Relaxed structures from a DFT study of gaseous FeBr2(CO); name: dibromo(carbonyl)iron

They can include metastable forms and fragments. An ion may have rearranged or come apart. Learned potentials proposed many of the starting structures.

The neutral form of FeBr2(CO) (2 Br, 1 C, 1 Fe and 1 O atoms, quintet), relaxed in ωB97X-D3(BJ):
5
pbc="F F F"
Fe -0.093 -0.78 -0.383
Br 1.642 -0.839 -1.893
Br -1.941 -1.668 0.661
C 0.138 1.143 0.564
O 0.255 2.144 1.051

The cation of FeBr2(CO) (2 Br, 1 C, 1 Fe and 1 O atoms, charge +1, sextet), relaxed in ωB97X-D3(BJ):
5
pbc="F F F"
Fe -0.17 -0.465 -0.549
Br 1.336 -0.636 -2.143
Br -2.117 -1.467 -0.33
C 0.347 0.934 1.098
O 0.604 1.634 1.924

The anion of FeBr2(CO) (2 Br, 1 C, 1 Fe and 1 O atoms, charge -1, quartet), relaxed in ωB97X-D3(BJ):
5
pbc="F F F"
Fe -0.06 -0.461 -0.224
Br 1.702 -1.185 -1.718
Br -2.074 -1.697 0.297
C 0.149 1.156 0.569
O 0.283 2.186 1.075
